Relaxed structures: P-43m Cu3TaS4(110) on Pnma YScO3(100)

1 cell of Cu3TaS4(110) on 1 of YScO3(100), with [001] along [001]; the film is strained by +2.4% and −0.6% in the plane and −0.9% along its normal. The learned potential PET-MAD placed the film on the substrate, for up to three pairs of terminations. DFT then relaxed up to 6 Å on each side of the interface, with the rest of the substrate held and the rest of the film rigid, and the same atoms of each slab alone.

The interface (15 Cu, 42 O, 20 S, 14 Sc, 5 Ta and 14 Y atoms), relaxed in r2SCAN+rVV10:
110
Lattice="5.4169 0 0 0 7.8883 0 0 0 53.76" pbc="T T F"
O 3.432 0.138 7.197
O 3.432 3.809 7.195
O 0.574 1.974 7.643
Y 2.796 5.918 7.869
Sc 5.248 0.116 8.053
Sc 5.247 3.831 8.052
Y 2.654 1.975 8.207
O 4.911 5.918 8.206
O 1.573 4.487 9.152
O 1.574 7.346 9.152
O 4.4 0.506 9.801
O 4.399 3.435 9.799
O 1.989 1.973 10.474
Y 0.148 5.917 10.467
Sc 2.673 0.02 10.836
Sc 2.672 3.925 10.837
O 3.386 5.917 11.084
Y 5.303 1.973 11.227
O 1.044 4.484 11.982
O 1.046 7.349 11.982
O 3.734 0.532 12.593
O 3.734 3.413 12.593
Y 2.606 5.916 13.331
O 0.702 1.972 13.369
Sc 0 0 13.695
Sc 0 3.944 13.695
O 4.715 5.916 14.021
Y 2.811 1.972 14.059
O 1.683 4.476 14.796
O 1.683 7.357 14.796
O 4.392 0.532 15.451
O 4.392 3.413 15.451
O 2.006 1.972 16.226
Y 0.102 5.916 16.188
Sc 2.708 0 16.552
Sc 2.708 3.944 16.552
Y 5.314 1.972 16.916
O 3.41 5.916 16.878
O 1.025 4.476 17.654
O 1.025 7.357 17.654
O 3.734 0.532 18.308
O 3.734 3.413 18.308
Y 2.606 5.916 19.046
O 0.702 1.972 19.084
Sc 0 0 19.41
Sc 0 3.944 19.41
O 4.715 5.916 19.736
Y 2.811 1.972 19.773
O 1.683 4.476 20.511
O 1.683 7.357 20.511
O 4.379 0.537 21.144
O 4.379 3.418 21.138
Y 0.111 5.912 21.88
O 2.029 1.975 21.992
Sc 2.727 3.953 22.25
Sc 2.733 7.882 22.272
Y 5.29 1.99 22.636
O 3.417 5.917 22.597
O 1.021 4.455 23.331
O 1.017 7.365 23.333
O 3.818 0.561 23.982
O 3.819 3.439 23.981
O 0.589 1.961 24.81
Y 2.727 5.824 24.805
Sc 0.079 7.794 25.04
Sc 0.139 4.03 25.112
Y 2.671 2.044 25.314
O 4.801 5.917 25.429
O 1.939 4.114 25.92
O 1.951 7.644 25.93
S 4.433 1.837 27.573
Cu 1.983 7.76 27.723
Ta 2.998 1.896 29.402
S 1.735 3.787 29.422
Cu 0.3 2.011 29.543
S 1.565 0.057 29.766
S 4.3 1.97 31.329
Cu 2.99 3.895 31.339
S 4.352 5.859 31.415
Cu 3.12 7.877 31.457
S 1.707 3.961 33.303
Cu 0.321 5.842 33.307
Ta 3.033 5.845 33.306
S 1.7 7.726 33.307
S 4.357 1.902 35.232
Cu 3.051 3.871 35.214
S 4.356 5.845 35.197
Cu 3.055 7.821 35.211
S 1.707 0.017 37.119
Cu 0.321 1.898 37.123
Ta 3.033 1.901 37.122
S 1.7 3.782 37.123
S 4.356 1.9 39.013
Cu 3.055 3.876 39.027
S 4.357 5.846 39.048
Cu 3.051 7.815 39.03
S 1.707 3.961 40.935
Cu 0.321 5.842 40.938
Ta 3.033 5.845 40.938
S 1.7 7.726 40.939
S 4.353 5.845 42.823
Cu 3.103 7.862 42.805
S 4.327 1.945 42.884
Cu 2.983 3.886 42.87
Cu 0.336 1.835 44.702
S 1.716 7.84 44.654
Ta 3.043 1.911 44.805
S 1.676 3.732 44.771
Cu 3.264 7.69 46.226
S 4.469 1.594 46.632

The strained slab of P-43m Cu3TaS4(110) alone (15 Cu, 20 S and 5 Ta atoms), relaxed in r2SCAN+rVV10:
40
Lattice="5.4169 0 0 0 7.8883 0 0 0 33.6" pbc="T T F"
S 4.457 1.617 7.285
Cu 3.244 7.704 7.654
Ta 3.054 1.901 9.128
S 1.696 3.732 9.136
Cu 0.346 1.831 9.204
S 1.729 7.832 9.26
S 4.349 1.935 11.049
Cu 3.005 3.877 11.041
S 4.362 5.844 11.096
Cu 3.104 7.86 11.115
S 1.714 3.957 12.981
Cu 0.328 5.838 12.985
Ta 3.04 5.841 12.984
S 1.707 7.722 12.985
S 4.365 1.897 14.91
Cu 3.059 3.867 14.892
S 4.363 5.84 14.874
Cu 3.062 7.816 14.889
S 1.714 0.012 16.797
Cu 0.328 1.893 16.801
Ta 3.04 1.897 16.8
S 1.707 3.778 16.801
S 4.363 1.896 18.69
Cu 3.062 3.872 18.704
S 4.365 5.841 18.725
Cu 3.059 7.811 18.707
S 1.714 3.957 20.612
Cu 0.328 5.838 20.616
Ta 3.04 5.841 20.616
S 1.707 7.722 20.616
Cu 2.991 3.882 22.547
S 4.36 5.84 22.501
Cu 3.11 7.858 22.483
S 4.335 1.94 22.562
S 1.723 7.836 24.331
Cu 0.344 1.831 24.38
S 1.683 3.728 24.449
Ta 3.05 1.906 24.483
Cu 3.272 7.686 25.903
S 4.476 1.589 26.31
